Relaxed structures: P63/m Si3N4(0001) on F-43m AlP(111)B

1 cell of Si3N4(0001) on 4 of AlP(111)B, with [1-210] along [10-1]; the film is strained by +1.7% and +1.7% in the plane and −0.5% along its normal. The learned potential PET-MAD placed the film on the substrate, for up to three pairs of terminations. DFT then relaxed up to 6 Å on each side of the interface, with the rest of the substrate held and the rest of the film rigid, and the same atoms of each slab alone.

The interface (28 Al, 52 N, 28 P and 39 Si atoms), relaxed in r2SCAN+rVV10:
147
Lattice="7.7267 0 0 -3.8633 6.6915 0 0 0 53.76" pbc="T T F"
Al 3.864 2.393 7.439
Al -2.07 5.498 7.44
Al 2.07 5.498 7.438
P 0.001 0.213 7.504
P -1.747 3.24 7.502
P 1.749 3.242 7.504
P 3.864 0.002 7.559
Al 0.004 0.006 9.879
Al -1.924 3.343 9.879
Al 1.93 3.344 9.88
Al 3.868 0 9.987
P 1.926 1.122 10.719
P 5.808 1.121 10.718
P 0.003 4.45 10.719
P 3.867 4.461 10.717
Al 1.932 1.115 13.079
Al 5.795 1.115 13.079
Al 0 4.461 13.079
Al 3.863 4.461 13.079
P 0 2.231 13.868
P 3.863 2.231 13.868
P -1.932 5.576 13.868
P 1.932 5.576 13.868
Al 0 2.231 16.233
Al 3.863 2.231 16.233
Al -1.932 5.576 16.233
Al 1.932 5.576 16.233
P 0 0 17.022
P 3.863 0 17.022
P -1.932 3.346 17.022
P 1.932 3.346 17.022
Al 0 0 19.388
Al 3.863 0 19.388
Al -1.932 3.346 19.388
Al 1.932 3.346 19.388
P 1.932 1.115 20.176
P 5.795 1.115 20.176
P 0 4.461 20.176
P 3.863 4.461 20.176
Al 5.792 1.114 22.502
Al 1.953 1.103 22.555
Al -0.026 4.445 22.555
Al 3.858 4.487 22.555
P -0.01 2.185 23.3
P 3.901 2.246 23.301
P 1.894 5.603 23.3
P -1.935 5.575 23.417
Al 0.03 2.069 25.657
Al 3.978 2.34 25.657
Al 1.77 5.623 25.656
Al -1.938 5.575 25.819
P 1.926 3.344 26.128
P 3.763 0.175 26.556
P -1.738 3.337 26.556
P 3.751 6.52 26.557
Al 1.924 3.346 28.393
Si 4.352 0.102 28.772
Si 7.381 0.376 28.773
N 5.787 1.114 28.764
Si 5.629 2.864 28.773
N 0.939 1.496 28.87
N 4.018 3.418 28.87
N 0.814 5.121 28.87
N 3.352 0.688 30.183
N -1.091 3.436 30.184
N 3.51 5.91 30.184
Si 1.816 1.535 30.307
N 1.924 3.345 30.339
Si 3.544 4.156 30.308
Si 0.411 4.342 30.308
Si 7.232 0.113 31.689
Si 4.197 0.364 31.688
N 0.938 1.104 31.746
N 5.787 1.115 31.683
Si 5.931 2.867 31.689
N 4.356 3.612 31.747
N 0.476 5.319 31.746
N 3.345 0.885 33.138
N -0.918 3.345 33.139
N 3.345 5.806 33.139
Si 1.749 1.608 33.178
N 1.924 3.345 33.187
Si 3.516 4.063 33.18
Si 0.506 4.365 33.179
Si 7.196 0.07 34.604
Si 4.18 0.419 34.601
N 0.891 1.094 34.601
N 5.788 1.115 34.602
Si 5.987 2.856 34.602
N 4.39 3.578 34.604
N 0.49 5.366 34.601
N 3.322 0.884 36.045
Si 1.723 1.605 36.045
N 1.924 3.345 36.046
N -0.907 3.366 36.046
Si 3.531 4.043 36.048
Si 0.517 4.389 36.045
N 3.357 5.787 36.047
Si 7.196 0.07 37.492
Si 4.18 0.419 37.489
N 0.891 1.094 37.489
N 5.788 1.115 37.49
Si 5.987 2.856 37.49
N 4.39 3.578 37.492
N 0.49 5.366 37.489
N 3.322 0.884 38.933
Si 1.723 1.605 38.934
N 1.924 3.345 38.934
N -0.907 3.366 38.934
Si 3.531 4.043 38.936
Si 0.517 4.389 38.933
N 3.357 5.787 38.935
Si 7.196 0.07 40.38
Si 4.18 0.419 40.377
N 0.891 1.094 40.377
N 5.788 1.115 40.378
Si 5.987 2.856 40.378
N 4.39 3.578 40.38
N 0.49 5.366 40.377
N 3.33 0.895 41.81
Si 1.726 1.61 41.824
N 1.923 3.346 41.821
N -0.902 3.35 41.812
Si 3.526 4.043 41.826
Si 0.518 4.385 41.824
N 3.344 5.79 41.813
Si 7.225 0.083 43.229
Si 4.174 0.386 43.226
Si 5.961 2.875 43.227
N 0.932 1.083 43.273
N 5.787 1.114 43.297
N 4.379 3.619 43.274
N 0.458 5.335 43.273
N 3.381 0.941 44.695
N -0.89 3.28 44.696
N 1.924 3.347 44.746
N 3.274 5.812 44.697
Si 1.739 1.617 44.791
Si 3.516 4.052 44.793
Si 0.515 4.368 44.791
Si 4.348 0.22 45.897
Si 7.275 0.317 45.9
Si 5.732 2.807 45.903
N 0.899 1.13 46.16
N 4.354 3.573 46.167
N 0.509 5.335 46.163
N 5.783 1.115 46.35

The strained slab of P63/m Si3N4(0001) alone (52 N and 39 Si atoms), relaxed in r2SCAN+rVV10:
91
Lattice="7.7267 0 0 -3.8633 6.6915 0 0 0 32" pbc="T T F"
N 5.787 1.114 7.116
N 0.895 1.124 7.322
N 4.362 3.564 7.323
N 0.515 5.346 7.321
Si 4.342 0.236 7.563
Si 7.27 0.302 7.564
Si 5.75 2.804 7.564
Si 1.737 1.61 8.693
N 1.924 3.345 8.733
Si 3.519 4.05 8.695
Si 0.515 4.373 8.694
N 3.376 0.93 8.785
N -0.893 3.294 8.785
N 3.289 5.81 8.786
N 0.929 1.084 10.212
N 5.788 1.114 10.19
N 4.38 3.613 10.213
N 0.463 5.337 10.212
Si 7.222 0.083 10.253
Si 4.177 0.388 10.252
Si 5.964 2.872 10.252
N 3.331 0.893 11.674
Si 1.726 1.608 11.659
N 1.925 3.345 11.668
N -0.903 3.353 11.675
Si 3.528 4.041 11.66
Si 0.52 4.386 11.659
N 3.345 5.789 11.676
Si 7.196 0.069 13.114
Si 4.181 0.419 13.111
N 0.892 1.093 13.112
N 5.789 1.114 13.112
Si 5.988 2.855 13.112
N 4.391 3.578 13.114
N 0.491 5.365 13.112
N 3.323 0.884 14.555
Si 1.724 1.605 14.556
N 1.925 3.345 14.556
N -0.906 3.365 14.556
Si 3.532 4.042 14.558
Si 0.518 4.388 14.556
N 3.358 5.787 14.558
Si 7.196 0.069 16.002
Si 4.181 0.419 15.999
N 0.892 1.093 16
N 5.789 1.114 16
Si 5.988 2.855 16
N 4.391 3.578 16.002
N 0.491 5.365 16
N 3.323 0.884 17.443
Si 1.724 1.605 17.444
N 1.925 3.345 17.444
N -0.906 3.365 17.445
Si 3.532 4.042 17.446
Si 0.518 4.388 17.444
N 3.358 5.787 17.446
Si 7.196 0.069 18.89
Si 4.181 0.419 18.887
N 0.892 1.093 18.888
N 5.789 1.114 18.888
Si 5.988 2.855 18.889
N 4.391 3.578 18.89
N 0.491 5.365 18.888
N 3.331 0.894 20.32
Si 1.727 1.61 20.334
N 1.924 3.346 20.332
N -0.901 3.35 20.322
Si 3.527 4.042 20.336
Si 0.519 4.385 20.334
N 3.345 5.789 20.324
Si 7.226 0.082 21.739
Si 4.175 0.385 21.737
Si 5.962 2.874 21.737
N 0.933 1.083 21.783
N 5.788 1.113 21.807
N 4.38 3.618 21.785
N 0.458 5.335 21.784
N 3.382 0.94 23.205
N -0.889 3.279 23.206
N 3.275 5.811 23.207
Si 1.74 1.616 23.302
N 1.925 3.346 23.256
Si 3.517 4.051 23.303
Si 0.516 4.368 23.301
Si 4.349 0.22 24.407
Si 7.276 0.317 24.41
Si 5.733 2.806 24.413
N 0.9 1.13 24.671
N 4.355 3.573 24.677
N 0.51 5.335 24.674
N 5.784 1.114 24.86

The interface (28 Al, 52 N, 28 P and 39 Si atoms), relaxed in r2SCAN+rVV10:
147
Lattice="7.7267 0 0 -3.8633 6.6915 0 0 0 53.76" pbc="T T F"
P 0.004 4.456 6.673
Al 1.579 3.549 8.368
Al -1.574 3.55 8.363
Al 0.003 6.277 8.362
Al 0.002 0.003 8.894
P 2 1.153 9.034
P 5.73 1.154 9.032
P 3.866 4.387 9.031
P 0.002 4.46 9.807
Al 1.956 1.13 11.53
Al 5.772 1.129 11.528
Al 3.864 4.434 11.527
Al 0.001 4.46 12.003
P 0 2.231 12.419
P 3.863 2.231 12.419
P -1.932 5.576 12.419
P 1.932 5.576 12.419
Al 0 2.231 14.785
Al 3.863 2.231 14.785
Al -1.932 5.576 14.785
Al 1.932 5.576 14.785
P 0 0 15.573
P 3.863 0 15.573
P -1.932 3.346 15.573
P 1.932 3.346 15.573
Al 0 0 17.939
Al 3.863 0 17.939
Al -1.932 3.346 17.939
Al 1.932 3.346 17.939
P 1.932 1.115 18.728
P 5.795 1.115 18.728
P 0 4.461 18.728
P 3.863 4.461 18.728
Al 1.932 1.115 21.094
Al 5.795 1.115 21.094
Al 0 4.461 21.094
Al 3.863 4.461 21.094
P 0 2.231 21.882
P 3.863 2.231 21.882
P -1.932 5.576 21.882
P 1.932 5.576 21.882
Al -0.163 2.3 24.235
Al 1.951 5.394 24.235
Al -1.785 5.679 24.235
Al 3.865 2.228 24.31
P 3.864 6.687 24.698
P 1.803 3.141 25.163
P -2.038 3.554 25.162
P 0.239 6.677 25.163
Al 3.86 6.684 26.957
P 2.249 0.184 27.708
Al 4.593 0.188 27.665
P 6.432 1.845 27.709
Al 1.73 2.609 27.665
Al 5.274 3.888 27.665
P 2.915 4.633 27.708
N 4.884 0.058 29.544
N 1.481 2.419 29.544
N 5.231 4.189 29.546
Si 1.574 0.709 29.713
Si 6.319 0.995 29.713
Si 3.701 4.96 29.714
N 3.863 6.683 29.73
N 0.003 4.452 30.901
Si 1.404 3.409 30.964
Si -1.601 3.76 30.964
Si 0.204 6.187 30.963
N 2.471 0.197 31.082
N 6.315 2.027 31.083
N 2.809 4.439 31.084
N 1.418 2.438 32.447
N 5.278 4.232 32.447
N 1.038 6.685 32.446
Si 1.609 0.694 32.505
Si 6.317 1.03 32.504
Si 3.672 4.939 32.505
N 3.866 6.682 32.504
N 2.475 0.225 33.929
N 6.291 2.015 33.928
Si 1.405 3.402 33.904
Si -1.607 3.762 33.902
N 2.832 4.423 33.93
N 0.002 4.452 33.89
Si 0.21 6.191 33.902
N 4.899 0.012 35.36
Si 1.61 0.688 35.361
Si 6.323 1.035 35.359
N 1.438 2.432 35.362
N 5.263 4.22 35.36
Si 3.665 4.94 35.362
N 3.866 6.681 35.36
N 2.468 0.222 36.805
N 6.297 2.011 36.804
Si 1.41 3.408 36.806
Si -1.605 3.755 36.804
N 2.834 4.431 36.806
N 0.003 4.451 36.804
Si 0.203 6.191 36.804
N 4.899 0.012 38.248
Si 1.61 0.688 38.249
Si 6.323 1.035 38.247
N 5.263 4.22 38.248
N 3.866 6.681 38.248
N 1.438 2.432 38.25
Si 3.665 4.94 38.25
N 2.468 0.222 39.693
N 6.297 2.011 39.692
Si 1.41 3.408 39.694
Si -1.605 3.755 39.692
N 2.834 4.431 39.694
N 0.003 4.451 39.692
Si 0.203 6.191 39.692
N 4.899 0.012 41.136
Si 1.61 0.688 41.137
Si 6.323 1.035 41.135
N 1.438 2.432 41.139
N 5.263 4.22 41.136
Si 3.665 4.94 41.138
N 3.866 6.681 41.136
N 2.457 0.21 42.57
N 6.31 2.008 42.569
Si 1.408 3.413 42.584
Si -1.599 3.755 42.582
N 2.829 4.444 42.572
N 0.003 4.452 42.58
Si 0.2 6.189 42.583
N 4.856 0.025 44.032
Si 1.613 0.72 43.986
Si 6.291 1.023 43.985
N 1.467 2.462 44.033
N 5.274 4.179 44.032
Si 3.691 4.921 43.988
N 3.865 6.681 44.055
N 2.402 0.164 45.454
N 6.375 1.987 45.453
Si -1.587 3.747 45.55
N 0.004 4.452 45.504
N 2.814 4.516 45.456
Si 0.184 6.183 45.549
Si 1.41 3.426 45.551
Si 6.235 0.789 46.656
Si 1.441 0.884 46.661
Si 3.919 4.995 46.658
N 1.415 2.461 46.926
N -2.428 4.231 46.919
N 1.018 6.672 46.922
N 3.864 6.686 47.108
